Relaxed surfaces of TiAl2Si (I-4m2)

Miller indices refer to the conventional cell with roughly a = 3.8 Å, c = 8.3 Å. A slab's termination, or an adsorbate's site, needn't be the most stable one. Unless it was free, the lattice is the bulk crystal's, which may come from another functional.

A (112) slab (14 Al, 7 Si and 7 Ti atoms), relaxed in r2SCAN:
28
Lattice="4.917 0 0 0 5.3167 0 0 0 28.118" pbc="T T F"
Al 4.838 2.672 7.053
Al 2.412 3.977 7.259
Ti 4.853 0.001 7.413
Si 2.473 1.255 7.37
Al 0.973 1.352 9.542
Ti 3.46 2.663 9.57
Si 0.983 3.989 9.561
Al 3.365 5.315 9.559
Ti 2.027 0.006 11.84
Si 4.49 1.33 11.815
Al 2.013 2.664 11.794
Al 4.488 3.999 11.806
Al 0.605 0.008 14.059
Al 3.064 1.344 14.059
Ti 0.605 2.667 14.059
Si 3.064 3.997 14.059
Ti 4.1 0.006 16.278
Si 1.638 1.33 16.303
Al 4.114 2.664 16.324
Al 1.64 3.999 16.312
Ti 2.668 2.663 18.548
Al 0.237 1.352 18.576
Si 0.228 3.989 18.557
Al 2.763 5.315 18.559
Ti 1.275 0.001 20.705
Si 3.655 1.255 20.748
Al 3.716 3.977 20.859
Al 1.29 2.672 21.065

A (110) slab (24 Al, 12 Si and 12 Ti atoms), relaxed in r2SCAN:
48
Lattice="5.3167 0 0 0 8.2728 0 0 0 30.6501" pbc="T T F"
Al 1.329 2.068 7.473
Si 3.988 2.068 7.573
Al 0.026 4.21 8.512
Al 2.632 8.2 8.512
Ti 5.288 0.101 8.754
Ti 2.687 4.036 8.754
Al 1.329 6.205 9.838
Si 3.988 6.205 9.799
Si 1.329 2.068 10.07
Al 3.988 2.068 10.087
Ti 2.654 0.002 11.347
Ti 0.004 4.135 11.347
Al 2.659 4.173 11.354
Al 0 8.236 11.354
Si 1.329 6.205 12.618
Al 3.988 6.205 12.618
Al 1.329 2.068 12.678
Si 3.988 2.068 12.699
Ti 5.312 0 14.01
Al 0.004 4.143 13.989
Ti 2.663 4.136 14.01
Al 2.655 8.266 13.989
Si 1.329 2.068 15.344
Al 3.988 2.068 15.343
Al 1.329 6.205 15.308
Si 3.988 6.205 15.306
Ti 2.654 0 16.64
Ti 0.005 4.136 16.64
Al 5.313 0.007 16.661
Al 2.662 4.13 16.661
Al 1.329 2.068 18.032
Si 3.988 2.068 18.032
Si 1.329 6.205 17.951
Al 3.988 6.205 17.972
Al 2.658 0.037 19.296
Al 0 4.1 19.296
Ti 2.663 4.138 19.303
Ti 5.312 8.271 19.303
Al 1.329 6.205 20.564
Si 3.988 6.205 20.58
Al 3.988 2.068 20.812
Si 1.329 2.068 20.851
Ti 0.028 4.237 21.896
Ti 2.63 8.172 21.896
Al 5.291 0.073 22.138
Al 2.684 4.063 22.138
Si 1.329 6.205 23.077
Al 3.988 6.205 23.177

A (001) slab (8 Al, 4 Si and 4 Ti atoms), relaxed in r2SCAN with the first 8 atoms held:
16
Lattice="3.7595 0 0 0 3.7595 0 0 0 29.1775" pbc="T T F"
Si 1.88 0 11.486
Al 0 1.88 11.486
Ti 0 0 13.555
Al 1.88 1.88 13.555
Al 1.88 0 15.623
Si 0 1.88 15.623
Al 0 0 17.691
Ti 1.88 1.88 17.691
Al 1.88 0 7.271
Si 0 1.88 7.329
Al 0 0 9.306
Ti 1.88 1.88 9.428
Si 1.88 0 19.823
Al 0 1.88 19.81
Ti 0 0 21.766
Al 1.88 1.88 22.179

A (111) slab (36 Al, 18 Si and 18 Ti atoms), relaxed in r2SCAN:
72
Lattice="5.3167 0 0 0 17.3789 0 0 0 26.089" pbc="T T F"
Al 1.355 2.152 7.443
Si 4.016 2.127 7.484
Al 0.028 8.552 7.816
Al 2.637 17.135 7.763
Ti 2.68 8.621 8.108
Ti 5.305 17.289 8.098
Al 3.981 6.304 8.588
Si 1.389 6.367 8.63
Al 1.311 14.924 8.558
Si 4.043 15.004 8.641
Al 0.033 4.016 8.863
Al 2.62 12.552 8.985
Ti 2.692 3.842 9.184
Ti 5.279 12.619 9.319
Si 3.965 10.284 9.748
Al 1.297 10.259 9.753
Si 1.339 1.481 9.921
Al 3.998 1.497 9.907
Ti 2.645 16.523 10.54
Al 5.31 16.463 10.538
Al 2.66 7.843 10.555
Ti 0.003 7.857 10.565
Al 1.325 5.477 11.105
Si 4.01 5.497 11.138
Si 1.314 14.158 11.136
Al 3.956 14.153 11.14
Al 2.657 3.108 11.748
Ti 5.315 3.125 11.729
Ti 2.645 11.828 11.773
Al 5.306 11.754 11.781
Al 1.311 0.742 12.424
Si 3.982 0.74 12.433
Al 3.975 9.449 12.4
Si 1.325 9.456 12.399
Al 0.002 7.063 13.045
Ti 2.656 7.063 13.045
Al 2.643 15.752 13.045
Ti 5.3 15.752 13.045
Si 1.325 4.67 13.69
Al 3.975 4.677 13.689
Al 1.311 13.384 13.665
Si 3.982 13.386 13.656
Ti 2.645 2.298 14.316
Al 5.306 2.372 14.308
Al 2.657 11.018 14.341
Ti 5.315 11.001 14.36
Al 3.956 17.352 14.949
Al 1.325 8.649 14.984
Si 4.01 8.629 14.951
Si 1.314 17.347 14.953
Ti 0.003 6.269 15.524
Al 2.66 6.283 15.534
Ti 2.645 14.982 15.549
Al 5.31 15.042 15.551
Si 1.339 12.645 16.168
Al 3.998 12.629 16.182
Si 3.965 3.842 16.341
Al 1.297 3.867 16.336
Ti 5.279 1.507 16.77
Ti 2.692 10.284 16.906
Al 2.62 1.574 17.104
Al 0.033 10.109 17.226
Si 4.043 16.501 17.448
Si 1.389 7.759 17.459
Al 3.981 7.822 17.501
Al 1.311 16.58 17.531
Ti 2.68 5.505 17.981
Ti 5.305 14.216 17.991
Al 0.028 5.574 18.273
Al 2.637 14.37 18.326
Al 1.355 11.974 18.646
Si 4.016 11.999 18.605

A (112) slab (8 Al, 4 Si and 4 Ti atoms), relaxed in RPBE:
16
Lattice="4.9823 0 0 0 5.3898 0 0 0 21.5" pbc="T T F"
Al 1.448 0.026 7.056
Al 3.93 1.355 7.268
Ti 1.417 2.709 7.434
Si 3.967 3.969 7.404
Ti 0.001 0.007 9.569
Si 2.467 1.345 9.593
Al 4.894 2.696 9.624
Al 2.458 4.065 9.609
Al 3.613 0.001 11.876
Al 1.067 1.37 11.891
Ti 3.524 2.701 11.931
Si 1.058 4.04 11.907
Ti 2.107 0.014 14.066
Si 4.54 1.274 14.096
Al 4.577 4.05 14.232
Al 2.076 2.721 14.444

A (112) slab with H added as an adsorbate (16 Al, 1 H, 8 Si and 8 Ti atoms), relaxed in RPBE with the first 16 atoms held:
33
Lattice="4.9823 5.3898 0 -4.9823 5.3898 0 0 0 21.5" pbc="T T F"
Al -3.534 5.416 5.806
Al 1.448 5.416 5.806
Al -1.053 1.355 6.018
Al -1.053 6.745 6.018
Ti 1.417 2.709 6.184
Si -1.015 3.969 6.154
Ti 1.417 8.099 6.184
Si -1.015 9.359 6.154
Ti 0.001 0.007 8.319
Ti 0.001 5.396 8.319
Si -2.516 6.734 8.343
Si 2.467 6.734 8.343
Al -0.089 2.696 8.374
Al -2.525 4.065 8.359
Al 2.458 4.065 8.359
Al -0.089 8.086 8.374
Si 1.032 4.051 10.647
Al -1.394 5.395 10.609
Al 3.624 5.4 10.625
Al 1.082 6.759 10.596
Al 1.064 1.394 10.665
Ti -1.468 2.714 10.653
Si 1.064 9.439 10.682
Ti -1.458 8.083 10.755
Si -0.487 1.344 12.829
Ti 2.116 5.438 12.797
Si -0.29 6.667 12.759
Ti -2.822 5.494 12.859
Al -0.406 4.065 13.012
Al -0.376 9.491 13.006
Al 2.004 2.759 13.231
Al 2.112 8.17 13.201
H -2.706 6.801 14.287

A (112) slab with H added as an adsorbate (16 Al, 1 H, 8 Si and 8 Ti atoms), relaxed in RPBE with the first 16 atoms held:
33
Lattice="4.9823 5.3898 0 -4.9823 5.3898 0 0 0 21.5" pbc="T T F"
Al -3.534 5.416 5.806
Al 1.448 5.416 5.806
Al -1.053 1.355 6.018
Al -1.053 6.745 6.018
Ti 1.417 2.709 6.184
Si -1.015 3.969 6.154
Ti 1.417 8.099 6.184
Si -1.015 9.359 6.154
Ti 0.001 0.007 8.319
Ti 0.001 5.396 8.319
Si -2.516 6.734 8.343
Si 2.467 6.734 8.343
Al -0.089 2.696 8.374
Al -2.525 4.065 8.359
Al 2.458 4.065 8.359
Al -0.089 8.086 8.374
Si 1.066 4.045 10.625
Al -1.394 5.392 10.624
Al 3.615 5.397 10.626
Al 1.055 6.746 10.619
Si 1.044 9.442 10.638
Al 1.058 1.378 10.651
Ti -1.466 2.71 10.695
Ti -1.453 8.088 10.689
Ti -2.856 5.357 12.848
Ti 2.102 5.385 12.796
Si -0.437 1.302 12.874
Al -0.351 4.038 12.922
Si -0.44 6.658 12.863
Al -0.432 9.461 12.99
Al 1.952 8.078 13.101
Al 2.109 2.693 13.237
H -1.961 4.098 14.01

A (112) slab with N added as an adsorbate (16 Al, 1 N, 8 Si and 8 Ti atoms), relaxed in RPBE with the first 16 atoms held:
33
Lattice="4.9823 5.3898 0 -4.9823 5.3898 0 0 0 21.5" pbc="T T F"
Al -3.534 5.416 5.806
Al 1.448 5.416 5.806
Al -1.053 1.355 6.018
Al -1.053 6.745 6.018
Ti 1.417 2.709 6.184
Si -1.015 3.969 6.154
Ti 1.417 8.099 6.184
Si -1.015 9.359 6.154
Ti 0.001 0.007 8.319
Ti 0.001 5.396 8.319
Si -2.516 6.734 8.343
Si 2.467 6.734 8.343
Al -0.089 2.696 8.374
Al -2.525 4.065 8.359
Al 2.458 4.065 8.359
Al -0.089 8.086 8.374
Al 1.059 1.355 10.635
Si 1.035 4.049 10.612
Al -1.336 5.386 10.645
Al 3.59 5.401 10.6
Si 1.059 9.438 10.611
Ti -1.446 2.701 10.72
Al 1.061 6.783 10.664
Ti -1.48 8.097 10.699
Ti -2.863 5.335 12.796
Si -0.441 1.217 12.863
Ti 2.091 5.299 12.868
Si -0.495 6.676 12.866
Al -0.292 9.398 12.864
Al 2.046 2.549 13.188
Al -0.497 4.043 13.201
Al 2.109 8.033 13.294
N 1.229 4.036 13.965

A (112) slab with N added as an adsorbate (16 Al, 1 N, 8 Si and 8 Ti atoms), relaxed in RPBE with the first 16 atoms held:
33
Lattice="4.9823 5.3898 0 -4.9823 5.3898 0 0 0 21.5" pbc="T T F"
Al -3.534 5.416 5.806
Al 1.448 5.416 5.806
Al -1.053 1.355 6.018
Al -1.053 6.745 6.018
Ti 1.417 2.709 6.184
Si -1.015 3.969 6.154
Ti 1.417 8.099 6.184
Si -1.015 9.359 6.154
Ti 0.001 0.007 8.319
Ti 0.001 5.396 8.319
Si -2.516 6.734 8.343
Si 2.467 6.734 8.343
Al -0.089 2.696 8.374
Al -2.525 4.065 8.359
Al 2.458 4.065 8.359
Al -0.089 8.086 8.374
Al 1.068 1.362 10.623
Al -1.361 5.369 10.623
Al 1.062 6.754 10.632
Si 1.06 9.43 10.648
Ti -1.471 2.683 10.663
Si 1.047 4.004 10.673
Al 3.61 5.37 10.666
Ti -1.445 8.069 10.683
Si -0.356 1.336 12.828
Ti -2.903 5.377 12.782
Si -0.445 6.649 12.827
Ti 2.134 5.333 12.915
Al -0.473 4.035 12.97
Al -0.382 9.44 13.144
Al 2.043 8.091 13.224
Al 2.003 2.627 13.31
N 2.926 4.08 14.053

A (112) slab with N added as an adsorbate (16 Al, 1 N, 8 Si and 8 Ti atoms), relaxed in RPBE with the first 16 atoms held:
33
Lattice="4.9823 5.3898 0 -4.9823 5.3898 0 0 0 21.5" pbc="T T F"
Al -3.534 5.416 5.806
Al 1.448 5.416 5.806
Al -1.053 1.355 6.018
Al -1.053 6.745 6.018
Ti 1.417 2.709 6.184
Si -1.015 3.969 6.154
Ti 1.417 8.099 6.184
Si -1.015 9.359 6.154
Ti 0.001 0.007 8.319
Ti 0.001 5.396 8.319
Si -2.516 6.734 8.343
Si 2.467 6.734 8.343
Al -0.089 2.696 8.374
Al -2.525 4.065 8.359
Al 2.458 4.065 8.359
Al -0.089 8.086 8.374
Al -1.378 5.396 10.646
Al 3.626 5.402 10.633
Al 1.078 6.739 10.611
Si 1.043 9.41 10.629
Al 1.059 1.39 10.663
Ti -1.476 2.701 10.659
Si 1.051 4.032 10.655
Ti -1.441 8.094 10.686
Ti 2.074 5.386 12.794
Si -0.467 1.292 12.898
Al -0.334 3.954 12.934
Ti -2.839 5.416 12.885
Si -0.382 6.66 12.944
Al -0.39 9.473 12.944
Al 2.062 8.078 13.187
Al 2.108 2.758 13.371
N -1.883 6.643 13.982
